Relaxed structures: P4/nmm WO3(001) on I41/a SrMoO4(001)

1 cell of WO3(001) on 1 of SrMoO4(001), with [010] along [100]; the film is strained by +1.7% and +1.7% in the plane and −1.6% along its normal. The learned potential PET-MAD placed the film on the substrate, for up to three pairs of terminations. DFT then relaxed up to 6 Å on each side of the interface, with the rest of the substrate held and the rest of the film rigid, and the same atoms of each slab alone.

The interface (7 Mo, 64 O, 7 Sr and 12 W atoms), relaxed in r2SCAN+rVV10:
90
Lattice="5.3917 0 0 0 5.3917 0 0 0 57.6" pbc="T T F"
O 4.553 1.185 6.97
O 0.833 4.214 6.967
Sr 2.691 2.696 7.937
Mo 5.388 0.002 7.956
O 1.288 0.849 8.878
O 4.1 4.542 8.876
O 4.12 1.903 9.895
O 1.27 3.488 9.896
Sr 2.694 0 10.863
Mo 5.391 2.695 10.854
O 0.76 1.437 11.842
O 4.63 3.954 11.842
O 3.457 1.424 12.864
O 1.934 3.968 12.864
Sr 0 0 13.844
Mo 2.696 2.696 13.844
O 1.424 1.934 14.824
O 3.968 3.457 14.824
O 3.968 0.761 15.837
O 1.424 4.63 15.837
Mo 2.696 0 16.817
Sr 0 2.696 16.817
O 1.934 1.272 17.797
O 3.457 4.12 17.797
O 4.63 1.272 18.81
O 0.761 4.12 18.81
Mo 0 0 19.79
Sr 2.696 2.696 19.79
O 1.272 0.761 20.77
O 4.12 4.63 20.77
O 4.085 1.955 21.783
O 1.315 3.434 21.786
Mo 5.385 2.712 22.728
Sr 2.692 5.383 22.793
O 0.666 1.435 23.748
O 4.71 4.028 23.694
O 3.218 1.338 24.828
O 2.095 3.977 24.979
Sr 0.152 0.007 25.732
Mo 2.876 2.688 25.922
O 4.406 3.274 26.463
O 3.808 0.514 27.289
O 1.665 2.377 27.265
O 0.177 4.322 28.877
W 3.821 0.148 29.008
O 2.859 4.005 29.052
O 5.271 1.619 29.192
W 1.174 2.855 29.282
O 2.546 1.298 29.465
O 4.239 0.046 31.034
O 1.32 2.984 31.047
W 4.177 0.124 32.792
O 0.109 1.495 32.983
O 2.804 1.474 32.979
O 0.128 4.189 32.981
O 2.825 4.174 32.983
W 1.467 2.835 33.179
O 4.164 0.138 34.873
O 1.469 2.834 34.948
W 4.162 0.139 36.641
O 0.109 1.495 36.841
O 2.804 1.474 36.838
O 0.128 4.189 36.84
O 2.825 4.174 36.841
W 1.467 2.835 37.038
O 4.164 0.138 38.731
O 1.469 2.834 38.806
W 4.162 0.139 40.499
O 0.109 1.495 40.7
O 2.804 1.474 40.696
O 0.128 4.189 40.698
O 2.825 4.174 40.7
W 1.467 2.835 40.897
O 4.164 0.138 42.59
O 1.469 2.834 42.665
W 4.162 0.139 44.358
O 0.109 1.495 44.558
O 2.804 1.474 44.555
O 0.128 4.189 44.557
O 2.825 4.174 44.558
W 1.467 2.835 44.755
O 4.168 0.137 46.473
O 1.469 2.838 46.527
W 4.254 0.14 48.193
O 0.069 1.468 48.536
O 0.072 4.206 48.542
O 2.829 1.447 48.6
O 2.83 4.216 48.599
W 1.583 2.835 48.792
O 1.434 2.836 50.473

The strained slab of P4/nmm WO3(001) alone (36 O and 12 W atoms), relaxed in r2SCAN+rVV10:
48
Lattice="5.3917 0 0 0 5.3917 0 0 0 38.4" pbc="T T F"
O 4.115 0.118 7.524
W 4.25 0.118 9.203
O 0.105 1.505 9.41
O 0.105 4.123 9.409
O 2.741 1.483 9.471
O 2.741 4.146 9.471
W 1.531 2.814 9.814
O 4.156 0.118 11.472
O 1.457 2.814 11.541
W 4.156 0.12 13.228
O 0.103 1.476 13.469
O 2.799 1.455 13.465
O 0.122 4.17 13.467
O 2.819 4.154 13.469
W 1.461 2.815 13.665
O 4.158 0.118 15.358
O 1.463 2.814 15.434
W 4.157 0.119 17.126
O 0.103 1.476 17.327
O 2.799 1.455 17.323
O 0.122 4.17 17.326
O 2.819 4.154 17.327
W 1.461 2.815 17.524
O 4.158 0.118 19.217
O 1.463 2.814 19.292
W 4.157 0.119 20.985
O 0.103 1.476 21.186
O 2.799 1.455 21.182
O 0.122 4.17 21.184
O 2.819 4.154 21.186
W 1.461 2.815 21.382
O 4.158 0.118 23.075
O 1.463 2.814 23.151
W 4.157 0.119 24.843
O 0.103 1.476 25.044
O 2.799 1.455 25.041
O 0.122 4.17 25.043
O 2.819 4.154 25.044
W 1.461 2.815 25.241
O 4.163 0.117 26.958
O 1.464 2.819 27.012
W 4.248 0.12 28.678
O 0.064 1.449 29.022
O 0.067 4.186 29.028
O 2.823 1.427 29.085
O 2.824 4.197 29.085
W 1.577 2.815 29.278
O 1.429 2.816 30.959
